Relaxed structures from a DFT study of the reaction O-H* + Si(nPr)Cl3 → O-SiCl3* + C3H8 (first ligand exchange) on amorphous SiO2 with 4.1 OH per nm²

They can include metastable forms and reference structures, such as a clean host or a free molecule. Learned potentials proposed many of the starting structures, and made any amorphous part.

A slab (C3Cl3H19O60Si30), relaxed in r2SCAN+rVV10 with the first 34 atoms held:
115
Lattice="12.0481 0 0 -0.1842 12.0409 0 0 0 27.5" pbc="T T F"
H 6.495 8.504 6
H 1.397 2.37 6.221
H 5.891 4.253 6.189
H 11.44 11.547 6.235
O 0.269 11.591 6.618
O 0.771 2.226 6.933
O 8.161 3.645 7.092
H 10.633 4.226 7.212
Si 6.606 3.958 7.436
Si 6.571 8.685 7.449
Si 0.771 0.764 7.654
O 7.192 10.182 7.743
H 2.94 4.14 7.884
Si 9.444 3.98 8.027
O 5.941 2.668 8.148
O 7.549 7.546 8.092
O 5.076 8.57 8.086
O 2.237 0.405 8.21
O 6.488 5.182 8.481
O 9.145 0.083 8.704
O 11.695 0.874 8.784
O 9.067 5.368 8.81
O 3.884 10.753 8.875
O 9.703 2.679 8.951
Si 7.654 6.183 8.968
Si 7.948 10.878 9
Si 3.326 0.06 9.347
Si 10.2 1.178 9.301
Si 4.285 9.267 9.312
O 8.806 9.659 9.647
O 2.968 8.441 9.835
O 6.863 11.426 10.101
O 5.329 9.28 10.562
O 2.308 11.819 10.685
Si 3.024 4.3 9.327
O 3.037 5.896 9.447
O 4.472 1.162 9.659
Si 5.365 2.512 9.668
O 4.39 3.746 9.992
O 1.812 3.608 10.151
O 7.317 6.419 10.534
Si 2.851 7.017 10.564
O 6.527 2.606 10.813
O 10.338 1.093 10.903
O 1.397 6.774 11.243
Si 9.193 9.469 11.217
O 11.724 3.279 11.514
O 10.669 10.006 11.513
O 4.127 7.028 11.578
Si 1.29 3.317 11.659
O 8.999 7.956 11.713
Si 7.101 11.487 11.704
O 9.037 3.18 11.76
Si 10.452 2.372 11.903
Si 4.961 8.397 11.911
Si 7.613 2.431 12.005
Si 7.658 7.072 11.967
Si 1.997 0.283 12.136
O 7.956 0.854 12.075
O 8.163 10.349 12.105
O 1.942 1.918 12.198
O 0.316 11.8 12.37
O 6.405 7.983 12.494
O 1.664 4.581 12.639
Si 1.145 6.135 12.718
O 5.85 11.316 12.715
Si 11.403 10.599 12.826
O 3.98 9.255 12.859
O 7.946 6.026 13.154
O 11.688 6.177 13.315
O 2.749 11.61 13.257
O 10.728 1.862 13.399
O 0.205 9.351 13.395
O 7.147 2.774 13.523
H 3.903 4.963 13.749
O 1.945 7.195 13.671
O 10.325 11.265 13.867
Si 3.359 10.272 13.957
H 5.532 5.485 14.16
Si 1.151 8.456 14.367
H 7.981 10.31 14.382
Si 5.95 11.254 14.362
Si 10.348 0.734 14.492
C 4.649 4.976 14.544
H 4.926 3.938 14.742
Si 8.267 6.386 14.726
O 9.701 7.16 14.75
Si 11.198 6.571 14.847
O 7.132 10.242 14.836
O 6.269 0.71 14.932
O 8.82 1.088 14.916
Si 7.395 1.854 14.855
O 2.284 9.482 14.883
O 4.561 10.696 14.938
H 7.032 8.231 15.189
Cl 2.852 1.971 15.366
O 7.114 7.288 15.395
O 0.155 7.735 15.419
H 2.017 5.149 15.544
O 8.522 5.038 15.573
H 3.959 6.735 15.565
O 11.354 0.763 15.747
H 7.855 4.369 15.819
O 11.29 5.278 15.81
C 4.12 5.676 15.787
H 10.417 4.894 15.993
O 7.216 2.828 16.147
H 11.588 1.584 16.187
C 2.799 5.096 16.309
H 4.873 5.651 16.58
H 6.409 2.739 16.671
Si 2.814 3.34 16.873
H 2.425 5.679 17.158
Cl 1.156 2.933 18.003
Cl 4.469 2.978 18.057

A slab (C3Cl3H19O60Si30), relaxed in r2SCAN+rVV10 with the first 34 atoms held:
115
Lattice="12.0481 0 0 -0.1842 12.0409 0 0 0 27.5" pbc="T T F"
H 6.495 8.504 6
H 1.397 2.37 6.221
H 5.891 4.253 6.189
H 11.44 11.547 6.235
O 0.269 11.591 6.618
O 0.771 2.226 6.933
O 8.161 3.645 7.092
H 10.633 4.226 7.212
Si 6.606 3.958 7.436
Si 6.571 8.685 7.449
Si 0.771 0.764 7.654
O 7.192 10.182 7.743
H 2.94 4.14 7.884
Si 9.444 3.98 8.027
O 5.941 2.668 8.148
O 7.549 7.546 8.092
O 5.076 8.57 8.086
O 2.237 0.405 8.21
O 6.488 5.182 8.481
O 9.145 0.083 8.704
O 11.695 0.874 8.784
O 9.067 5.368 8.81
O 3.884 10.753 8.875
O 9.703 2.679 8.951
Si 7.654 6.183 8.968
Si 7.948 10.878 9
Si 3.326 0.06 9.347
Si 10.2 1.178 9.301
Si 4.285 9.267 9.312
O 8.806 9.659 9.647
O 2.968 8.441 9.835
O 6.863 11.426 10.101
O 5.329 9.28 10.562
O 2.308 11.819 10.685
Si 3.021 4.297 9.329
O 3.021 5.893 9.456
O 4.47 1.165 9.66
Si 5.368 2.513 9.671
O 4.388 3.747 9.989
O 1.811 3.602 10.156
O 7.32 6.412 10.537
Si 2.848 7.02 10.568
O 6.529 2.616 10.813
O 10.354 1.093 10.902
Si 9.198 9.471 11.214
O 1.396 6.781 11.26
O 11.727 3.281 11.539
O 10.685 9.989 11.502
O 4.125 7.03 11.582
Si 1.293 3.312 11.665
O 9.002 7.956 11.707
Si 7.11 11.491 11.705
O 9.046 3.182 11.759
Si 10.453 2.365 11.911
Si 4.96 8.4 11.91
O 7.972 0.859 12.043
Si 7.618 2.433 12.007
Si 7.658 7.081 11.963
Si 2.007 0.281 12.14
O 8.176 10.355 12.1
O 1.944 1.916 12.209
O 0.333 11.78 12.377
O 6.405 7.99 12.487
O 1.676 4.578 12.647
Si 1.161 6.13 12.732
O 5.866 11.33 12.727
Si 11.416 10.578 12.817
O 3.977 9.258 12.856
O 7.947 6.059 13.176
O 2.767 11.621 13.262
O 10.727 1.841 13.405
O 11.708 6.15 13.357
O 0.213 9.321 13.388
O 7.159 2.769 13.52
H 4.051 4.733 13.711
O 1.959 7.188 13.689
O 10.34 11.23 13.861
Si 3.38 10.283 13.958
H 5.678 5.21 14.18
Si 1.176 8.462 14.37
Si 5.963 11.294 14.379
Si 10.331 0.7 14.482
C 4.75 4.777 14.55
H 8.042 10.464 14.562
Si 8.242 6.499 14.729
O 9.712 7.213 14.741
O 6.258 0.744 14.946
O 8.789 0.993 14.859
Si 7.409 1.875 14.882
H 4.966 3.752 14.856
Si 11.198 6.618 14.85
O 2.297 9.495 14.883
O 7.144 10.279 14.862
O 4.581 10.695 14.937
H 7.054 8.396 15.122
H 2.102 5.133 15.328
O 7.115 7.453 15.346
H 4.092 6.641 15.398
O 0.18 7.743 15.439
Cl 2.792 1.905 15.521
O 8.332 5.16 15.652
C 4.187 5.595 15.701
O 11.323 0.728 15.75
O 11.075 5.339 15.851
H 9.233 4.989 15.975
H 7.523 3.74 16.058
H 11.509 1.539 16.23
O 7.286 2.799 16.178
C 2.808 5.111 16.168
H 11.818 4.948 16.324
H 4.883 5.584 16.544
Si 2.679 3.411 16.881
H 2.403 5.784 16.935
Cl 0.764 3.278 17.701
Cl 4.02 3.087 18.362

A slab (C3Cl3H19O60Si30), relaxed in r2SCAN+rVV10 with the first 34 atoms held:
115
Lattice="12.0481 0 0 -0.1842 12.0409 0 0 0 27.5" pbc="T T F"
H 6.495 8.504 6
H 1.397 2.37 6.221
H 5.891 4.253 6.189
H 11.44 11.547 6.235
O 0.269 11.591 6.618
O 0.771 2.226 6.933
O 8.161 3.645 7.092
H 10.633 4.226 7.212
Si 6.606 3.958 7.436
Si 6.571 8.685 7.449
Si 0.771 0.764 7.654
O 7.192 10.182 7.743
H 2.94 4.14 7.884
Si 9.444 3.98 8.027
O 5.941 2.668 8.148
O 7.549 7.546 8.092
O 5.076 8.57 8.086
O 2.237 0.405 8.21
O 6.488 5.182 8.481
O 9.145 0.083 8.704
O 11.695 0.874 8.784
O 9.067 5.368 8.81
O 3.884 10.753 8.875
O 9.703 2.679 8.951
Si 7.654 6.183 8.968
Si 7.948 10.878 9
Si 3.326 0.06 9.347
Si 10.2 1.178 9.301
Si 4.285 9.267 9.312
O 8.806 9.659 9.647
O 2.968 8.441 9.835
O 6.863 11.426 10.101
O 5.329 9.28 10.562
O 2.308 11.819 10.685
Si 3.023 4.299 9.33
O 3.028 5.896 9.451
O 4.47 1.165 9.661
Si 5.368 2.514 9.669
O 4.391 3.749 9.989
O 1.818 3.604 10.164
O 7.318 6.421 10.535
Si 2.854 7.018 10.569
O 6.532 2.617 10.808
O 10.354 1.096 10.902
Si 9.195 9.47 11.215
O 1.411 6.767 11.269
O 11.736 3.278 11.541
O 10.679 10 11.5
O 4.134 7.031 11.578
Si 1.302 3.317 11.674
O 8.998 7.957 11.716
Si 7.11 11.491 11.702
O 9.047 3.183 11.764
Si 10.457 2.368 11.908
Si 4.959 8.404 11.912
O 7.974 0.859 12.034
Si 7.618 2.432 12.003
Si 7.65 7.081 11.967
Si 2.011 0.286 12.14
O 8.178 10.359 12.105
O 1.956 1.921 12.225
O 0.33 11.799 12.365
O 6.405 8.002 12.491
O 1.684 4.57 12.664
Si 1.177 6.124 12.747
O 5.863 11.328 12.719
O 3.965 9.264 12.847
Si 11.428 10.584 12.806
O 7.92 6.044 13.168
O 11.71 6.154 13.343
O 2.76 11.627 13.272
O 10.727 1.84 13.401
O 0.242 9.334 13.353
O 7.148 2.752 13.517
O 1.96 7.194 13.698
O 10.375 11.227 13.884
Si 3.368 10.278 13.958
Si 1.17 8.463 14.363
H 8.009 10.377 14.448
Si 5.959 11.271 14.368
Si 10.322 0.708 14.471
Cl 4.73 5.025 14.465
Si 8.222 6.453 14.729
O 9.685 7.186 14.731
O 8.767 0.944 14.825
Si 11.18 6.618 14.829
O 7.137 10.251 14.841
O 6.246 0.721 14.945
Si 7.402 1.85 14.868
O 2.283 9.503 14.889
O 4.576 10.682 14.935
H 2.862 2.43 15.022
H 7.022 8.333 15.141
O 7.106 7.398 15.38
O 0.129 7.781 15.408
O 8.344 5.1 15.625
O 11.293 0.964 15.741
H 4.36 1.97 15.814
O 11.086 5.339 15.834
H 9.252 4.93 15.93
H 1.86 0.237 15.989
C 3.422 2.518 15.962
H 7.523 3.699 16.068
H 11.893 4.878 16.086
O 7.283 2.756 16.174
Si 3.873 4.292 16.162
H 11.309 0.333 16.462
Cl 2.169 5.409 16.533
C 2.397 0.418 16.923
H 3.159 11.918 16.876
C 2.628 1.911 17.124
H 1.667 2.424 17.218
H 1.626 12.035 17.741
Cl 5.089 4.643 17.751
H 3.164 2.076 18.063

A slab (C3Cl3H19O60Si30), relaxed in r2SCAN+rVV10 with the first 34 atoms held:
115
Lattice="12.0481 0 0 -0.1842 12.0409 0 0 0 27.5" pbc="T T F"
H 6.495 8.504 6
H 1.397 2.37 6.221
H 5.891 4.253 6.189
H 11.44 11.547 6.236
O 0.269 11.59 6.618
O 0.771 2.226 6.933
O 8.161 3.645 7.092
H 10.634 4.226 7.212
Si 6.606 3.958 7.436
Si 6.571 8.685 7.449
Si 0.771 0.764 7.654
O 7.192 10.182 7.744
H 2.94 4.14 7.884
Si 9.444 3.98 8.027
O 5.941 2.668 8.148
O 7.549 7.546 8.092
O 5.076 8.57 8.086
O 2.237 0.405 8.21
O 6.488 5.182 8.481
O 9.145 0.083 8.704
O 11.695 0.874 8.784
O 9.067 5.368 8.81
O 3.884 10.753 8.875
O 9.703 2.679 8.951
Si 7.654 6.183 8.968
Si 7.948 10.878 9
Si 3.326 0.06 9.346
Si 10.2 1.178 9.301
Si 4.285 9.267 9.312
O 8.806 9.659 9.647
O 2.968 8.441 9.835
O 6.863 11.426 10.101
O 5.329 9.28 10.562
O 2.308 11.819 10.685
Si 3.015 4.294 9.329
O 3.006 5.89 9.455
O 4.469 1.166 9.66
Si 5.365 2.516 9.669
O 4.386 3.75 9.989
O 1.81 3.587 10.156
O 7.323 6.417 10.537
Si 2.851 7.019 10.568
O 6.525 2.62 10.811
O 10.352 1.093 10.901
Si 9.199 9.472 11.216
O 1.411 6.779 11.28
O 11.728 3.275 11.541
O 10.683 9.996 11.513
O 4.139 7.025 11.566
Si 1.294 3.304 11.666
O 9.003 7.958 11.712
Si 7.11 11.489 11.704
O 9.04 3.184 11.759
Si 10.448 2.366 11.908
Si 4.962 8.398 11.908
O 7.969 0.86 12.033
Si 7.613 2.432 12.004
Si 7.658 7.081 11.967
Si 2.015 0.275 12.146
O 8.182 10.361 12.103
O 1.948 1.912 12.224
O 0.341 11.775 12.386
O 6.408 7.995 12.49
O 1.688 4.563 12.648
Si 1.181 6.117 12.748
O 5.869 11.32 12.726
O 3.965 9.248 12.847
Si 11.429 10.57 12.827
O 7.946 6.053 13.173
O 2.782 11.621 13.264
O 10.711 1.836 13.398
H 4.144 4.965 13.429
O 11.723 6.137 13.358
O 0.227 9.307 13.378
O 7.144 2.753 13.518
O 1.975 7.168 13.714
O 10.376 11.224 13.902
Si 3.379 10.272 13.957
H 5.654 4.626 14.264
C 4.695 5.139 14.355
H 4.889 6.209 14.443
Si 1.181 8.446 14.374
Si 5.965 11.271 14.377
Si 10.318 0.709 14.481
H 8.042 10.441 14.52
H 2.88 2.966 14.608
Si 8.251 6.462 14.732
O 8.759 0.946 14.828
O 9.72 7.179 14.755
O 6.234 0.726 14.945
Si 7.394 1.85 14.876
Si 11.209 6.592 14.855
O 2.291 9.494 14.884
O 7.156 10.269 14.859
O 4.591 10.658 14.934
H 7.071 8.357 15.148
H 4.476 2.549 15.211
C 3.578 3.137 15.435
O 7.137 7.416 15.373
O 0.171 7.742 15.436
C 3.924 4.626 15.564
O 8.353 5.105 15.626
O 11.275 0.994 15.744
H 3.003 5.205 15.692
O 11.107 5.312 15.85
H 9.256 4.931 15.944
H 7.531 3.705 16.066
H 11.869 4.783 16.116
O 7.261 2.77 16.171
H 11.452 0.333 16.414
H 4.519 4.791 16.467
Cl 2.393 0.424 16.706
Si 2.869 2.396 16.962
Cl 1.14 3.384 17.519
Cl 4.153 2.535 18.529

A slab (Cl3H11O60Si30), relaxed in r2SCAN+rVV10 with the first 34 atoms held:
104
Lattice="12.0481 0 0 -0.1842 12.0409 0 0 0 27.5" pbc="T T F"
H 6.495 8.504 6
H 1.397 2.37 6.221
H 5.891 4.253 6.189
H 11.44 11.547 6.235
O 0.269 11.591 6.618
O 0.771 2.226 6.933
O 8.161 3.645 7.092
H 10.633 4.226 7.212
Si 6.606 3.958 7.436
Si 6.571 8.685 7.449
Si 0.771 0.764 7.654
O 7.192 10.182 7.743
H 2.94 4.14 7.884
Si 9.444 3.98 8.027
O 5.941 2.668 8.148
O 7.549 7.546 8.092
O 5.076 8.57 8.086
O 2.237 0.405 8.21
O 6.488 5.182 8.481
O 9.145 0.083 8.704
O 11.695 0.874 8.784
O 9.067 5.368 8.81
O 3.884 10.753 8.875
O 9.703 2.679 8.951
Si 7.654 6.183 8.968
Si 7.948 10.878 9
Si 3.326 0.06 9.347
Si 10.2 1.178 9.301
Si 4.285 9.267 9.312
O 8.806 9.659 9.647
O 2.968 8.441 9.835
O 6.863 11.426 10.101
O 5.329 9.28 10.562
O 2.308 11.819 10.685
Si 3.014 4.295 9.33
O 3.009 5.891 9.463
O 4.471 1.165 9.66
Si 5.366 2.515 9.67
O 4.384 3.747 9.988
O 1.805 3.591 10.152
O 7.322 6.419 10.536
Si 2.85 7.021 10.574
O 6.528 2.621 10.812
O 10.355 1.097 10.902
Si 9.198 9.471 11.214
O 1.407 6.79 11.283
O 10.688 9.992 11.492
O 11.732 3.28 11.559
O 4.133 7.031 11.58
Si 1.302 3.311 11.668
O 9.002 7.959 11.713
Si 7.109 11.49 11.705
O 9.042 3.183 11.772
Si 10.451 2.368 11.909
Si 4.962 8.403 11.912
O 7.97 0.862 12.036
Si 7.61 2.435 12.011
Si 7.656 7.082 11.966
Si 2.014 0.282 12.142
O 8.186 10.364 12.102
O 1.952 1.915 12.212
O 0.337 11.785 12.381
O 6.409 8 12.489
O 1.702 4.573 12.64
Si 1.182 6.12 12.748
O 5.869 11.325 12.729
O 3.968 9.261 12.848
Si 11.436 10.564 12.803
O 7.939 6.048 13.168
O 2.765 11.626 13.271
O 10.717 1.822 13.4
O 11.72 6.132 13.357
O 0.241 9.308 13.353
O 7.141 2.757 13.525
O 1.97 7.169 13.72
O 10.37 11.209 13.871
Si 3.372 10.278 13.958
Si 10.288 0.677 14.446
Si 1.178 8.45 14.37
Si 5.955 11.278 14.382
H 8.019 10.408 14.52
Si 8.239 6.46 14.728
O 9.703 7.192 14.745
O 8.753 0.935 14.823
Si 11.193 6.609 14.843
O 6.233 0.73 14.95
Si 7.387 1.855 14.882
O 2.289 9.493 14.883
O 7.131 10.258 14.863
O 4.573 10.68 14.94
H 7.028 8.335 15.143
O 7.108 7.395 15.365
O 0.15 7.763 15.421
Cl 1.309 2.903 15.517
O 8.362 5.107 15.623
O 11.207 0.839 15.769
H 11.836 4.713 15.925
H 9.267 4.949 15.942
O 11.103 5.335 15.855
H 7.557 3.703 16.073
O 7.324 2.76 16.188
Si 0.357 1.46 16.619
Cl 1.699 0.024 17.06
Cl 11.675 2.317 18.294

A slab (Cl3H11O60Si30), relaxed in r2SCAN+rVV10 with the first 34 atoms held:
104
Lattice="12.0481 0 0 -0.1842 12.0409 0 0 0 27.5" pbc="T T F"
H 6.495 8.504 6
H 1.397 2.37 6.221
H 5.891 4.253 6.189
H 11.44 11.547 6.235
O 0.269 11.591 6.618
O 0.771 2.226 6.933
O 8.161 3.645 7.092
H 10.633 4.226 7.212
Si 6.606 3.958 7.436
Si 6.571 8.685 7.449
Si 0.771 0.764 7.654
O 7.192 10.182 7.743
H 2.94 4.14 7.884
Si 9.444 3.98 8.027
O 5.941 2.668 8.148
O 7.549 7.546 8.092
O 5.076 8.57 8.086
O 2.237 0.405 8.21
O 6.488 5.182 8.481
O 9.145 0.083 8.704
O 11.695 0.874 8.784
O 9.067 5.368 8.81
O 3.884 10.753 8.875
O 9.703 2.679 8.951
Si 7.654 6.183 8.968
Si 7.948 10.878 9
Si 3.326 0.06 9.347
Si 10.2 1.178 9.301
Si 4.285 9.267 9.312
O 8.806 9.659 9.647
O 2.968 8.441 9.835
O 6.863 11.426 10.101
O 5.329 9.28 10.562
O 2.308 11.819 10.685
Si 3.014 4.296 9.329
O 3.01 5.891 9.461
O 4.471 1.164 9.66
Si 5.366 2.515 9.67
O 4.383 3.747 9.988
O 1.804 3.593 10.151
O 7.322 6.419 10.536
Si 2.851 7.021 10.573
O 6.527 2.622 10.812
O 10.354 1.097 10.902
Si 9.198 9.471 11.214
O 1.406 6.79 11.28
O 10.687 9.992 11.493
O 11.731 3.281 11.558
O 4.134 7.03 11.578
Si 1.301 3.312 11.667
O 9.001 7.959 11.714
Si 7.109 11.491 11.705
O 9.041 3.183 11.772
Si 10.451 2.369 11.909
Si 4.961 8.403 11.912
O 7.969 0.862 12.036
Si 7.609 2.435 12.011
Si 7.655 7.082 11.967
Si 2.013 0.282 12.142
O 8.185 10.365 12.102
O 1.951 1.915 12.209
O 0.336 11.785 12.38
O 6.408 7.999 12.489
O 1.702 4.574 12.639
Si 1.182 6.121 12.746
O 5.868 11.323 12.727
O 3.966 9.261 12.846
Si 11.434 10.565 12.804
O 7.94 6.049 13.169
O 2.764 11.626 13.272
O 10.716 1.824 13.4
O 11.721 6.132 13.356
O 0.237 9.31 13.357
O 7.138 2.758 13.525
O 1.97 7.17 13.718
O 10.367 11.212 13.87
Si 3.371 10.278 13.959
Si 10.285 0.68 14.447
Si 1.177 8.45 14.371
Si 5.955 11.277 14.381
H 8.018 10.407 14.513
Si 8.241 6.458 14.729
O 8.751 0.938 14.823
Si 11.198 6.603 14.844
O 9.706 7.185 14.75
O 6.231 0.729 14.949
Si 7.384 1.856 14.882
O 2.286 9.496 14.883
O 7.131 10.258 14.862
O 4.574 10.678 14.939
H 7.031 8.335 15.142
O 7.112 7.395 15.366
O 0.152 7.759 15.422
Cl 1.333 2.869 15.488
O 8.357 5.103 15.624
O 11.206 0.837 15.769
H 11.852 4.715 15.933
H 9.26 4.94 15.945
O 11.111 5.327 15.852
H 7.547 3.703 16.075
O 7.316 2.76 16.189
Si 0.339 1.486 16.623
Cl 1.645 0.053 17.169
Cl 11.623 2.433 18.234

A slab (Cl3H11O60Si30), relaxed in r2SCAN+rVV10 with the first 34 atoms held:
104
Lattice="12.0481 0 0 -0.1842 12.0409 0 0 0 27.5" pbc="T T F"
H 6.495 8.504 6
H 1.397 2.37 6.221
H 5.891 4.253 6.189
H 11.44 11.547 6.235
O 0.269 11.591 6.618
O 0.771 2.226 6.933
O 8.161 3.645 7.092
H 10.633 4.226 7.212
Si 6.606 3.958 7.436
Si 6.571 8.685 7.449
Si 0.771 0.764 7.654
O 7.192 10.182 7.743
H 2.94 4.14 7.884
Si 9.444 3.98 8.027
O 5.941 2.668 8.148
O 7.549 7.546 8.092
O 5.076 8.57 8.086
O 2.237 0.405 8.21
O 6.488 5.182 8.481
O 9.145 0.083 8.704
O 11.695 0.874 8.784
O 9.067 5.368 8.81
O 3.884 10.753 8.875
O 9.703 2.679 8.951
Si 7.654 6.183 8.968
Si 7.948 10.878 9
Si 3.326 0.06 9.347
Si 10.2 1.178 9.301
Si 4.285 9.267 9.312
O 8.806 9.659 9.647
O 2.968 8.441 9.835
O 6.863 11.426 10.101
O 5.329 9.28 10.562
O 2.308 11.819 10.685
Si 3.008 4.29 9.332
O 2.99 5.885 9.473
O 4.471 1.165 9.661
Si 5.367 2.516 9.671
O 4.382 3.748 9.987
O 1.802 3.576 10.153
O 7.32 6.418 10.536
Si 2.845 7.023 10.578
O 6.53 2.627 10.813
O 10.349 1.088 10.902
Si 9.204 9.469 11.211
O 1.405 6.808 11.298
O 10.699 9.975 11.475
O 11.73 3.264 11.57
O 4.133 7.029 11.577
Si 1.298 3.304 11.671
O 9.001 7.958 11.717
Si 7.112 11.487 11.704
O 9.049 3.172 11.786
Si 10.454 2.345 11.93
Si 4.958 8.403 11.91
O 7.96 0.861 12.04
Si 7.61 2.435 12.014
Si 7.651 7.086 11.963
Si 2.016 0.282 12.143
O 8.193 10.364 12.098
O 1.957 1.915 12.226
O 0.339 11.782 12.364
O 6.405 8.003 12.488
O 1.696 4.577 12.63
O 5.87 11.308 12.725
Si 1.182 6.121 12.755
O 3.96 9.257 12.845
Si 11.44 10.559 12.785
O 7.929 6.056 13.174
O 0.261 9.305 13.326
O 2.772 11.627 13.27
O 10.722 1.797 13.417
O 11.713 6.137 13.363
O 7.139 2.761 13.529
O 1.964 7.16 13.744
O 10.36 11.185 13.84
Si 3.378 10.281 13.957
Si 1.186 8.466 14.363
Si 5.963 11.272 14.377
Si 10.309 0.64 14.474
H 8.035 10.428 14.522
Si 8.218 6.486 14.726
O 8.759 0.93 14.819
Si 11.201 6.646 14.831
O 9.698 7.18 14.757
O 6.236 0.725 14.942
Si 7.399 1.843 14.874
O 2.292 9.505 14.886
O 7.147 10.261 14.859
O 4.586 10.669 14.936
H 7.044 8.393 15.127
O 7.111 7.451 15.353
O 0.138 7.802 15.417
O 8.293 5.137 15.638
O 11.25 0.656 15.78
Cl 1.389 3.386 15.795
O 11.213 5.379 15.867
H 9.151 4.978 16.048
H 7.497 3.697 16.062
O 7.339 2.744 16.189
H 11.151 1.362 16.426
Si 0.082 4.496 16.854
Cl 10.827 3.276 17.841
Cl 1.056 5.659 18.175

A slab (Cl3H11O60Si30), relaxed in r2SCAN+rVV10 with the first 34 atoms held:
104
Lattice="12.0481 0 0 -0.1842 12.0409 0 0 0 27.5" pbc="T T F"
H 6.495 8.504 6
H 1.397 2.37 6.221
H 5.891 4.253 6.189
H 11.44 11.547 6.236
O 0.269 11.59 6.618
O 0.771 2.226 6.933
O 8.161 3.645 7.092
H 10.634 4.226 7.212
Si 6.606 3.958 7.436
Si 6.571 8.685 7.449
Si 0.771 0.764 7.654
O 7.192 10.182 7.744
H 2.94 4.14 7.884
Si 9.444 3.98 8.027
O 5.941 2.668 8.148
O 7.549 7.546 8.092
O 5.076 8.57 8.086
O 2.237 0.405 8.21
O 6.488 5.182 8.481
O 9.145 0.083 8.704
O 11.695 0.874 8.784
O 9.067 5.368 8.81
O 3.884 10.753 8.875
O 9.703 2.679 8.951
Si 7.654 6.183 8.968
Si 7.948 10.878 9
Si 3.326 0.06 9.346
Si 10.2 1.178 9.301
Si 4.285 9.267 9.312
O 8.806 9.659 9.647
O 2.968 8.441 9.835
O 6.863 11.426 10.101
O 5.329 9.28 10.562
O 2.308 11.819 10.685
Si 3.015 4.295 9.329
O 3.011 5.891 9.461
O 4.471 1.164 9.661
Si 5.366 2.515 9.67
O 4.383 3.747 9.988
O 1.804 3.592 10.15
O 7.322 6.419 10.536
Si 2.851 7.021 10.573
O 6.527 2.621 10.812
O 10.355 1.097 10.902
Si 9.198 9.471 11.214
O 1.406 6.79 11.279
O 10.687 9.993 11.495
O 11.732 3.282 11.557
O 4.134 7.03 11.578
Si 1.301 3.312 11.667
O 9.002 7.959 11.714
Si 7.109 11.491 11.705
O 9.041 3.184 11.771
Si 10.451 2.37 11.908
Si 4.961 8.402 11.912
O 7.969 0.862 12.036
Si 7.609 2.435 12.011
Si 7.656 7.082 11.967
Si 2.014 0.282 12.141
O 8.185 10.364 12.102
O 1.951 1.915 12.21
O 0.336 11.785 12.381
O 6.408 7.999 12.489
O 1.702 4.574 12.638
Si 1.182 6.121 12.745
O 5.868 11.324 12.728
O 3.967 9.262 12.846
Si 11.434 10.565 12.805
O 7.94 6.049 13.17
O 2.763 11.625 13.272
O 10.715 1.825 13.4
O 11.721 6.131 13.356
O 0.236 9.31 13.359
O 7.14 2.759 13.525
O 1.969 7.169 13.717
O 10.368 11.214 13.873
Si 3.371 10.277 13.958
Si 10.287 0.682 14.448
Si 1.177 8.45 14.371
Si 5.954 11.279 14.381
H 8.021 10.417 14.528
Si 8.24 6.461 14.729
O 9.707 7.187 14.749
O 8.752 0.938 14.825
Si 11.197 6.603 14.844
O 6.232 0.731 14.95
Si 7.385 1.857 14.882
O 2.287 9.495 14.883
O 7.13 10.26 14.864
O 4.574 10.679 14.939
H 7.033 8.341 15.139
O 7.112 7.401 15.363
O 0.153 7.757 15.423
Cl 1.326 2.888 15.487
O 8.354 5.109 15.627
O 11.208 0.846 15.769
H 11.846 4.71 15.927
H 9.258 4.945 15.947
O 11.108 5.326 15.851
H 7.545 3.706 16.074
O 7.317 2.762 16.188
Si 0.363 1.472 16.61
Cl 1.69 0.031 17.08
Cl 11.686 2.368 18.266
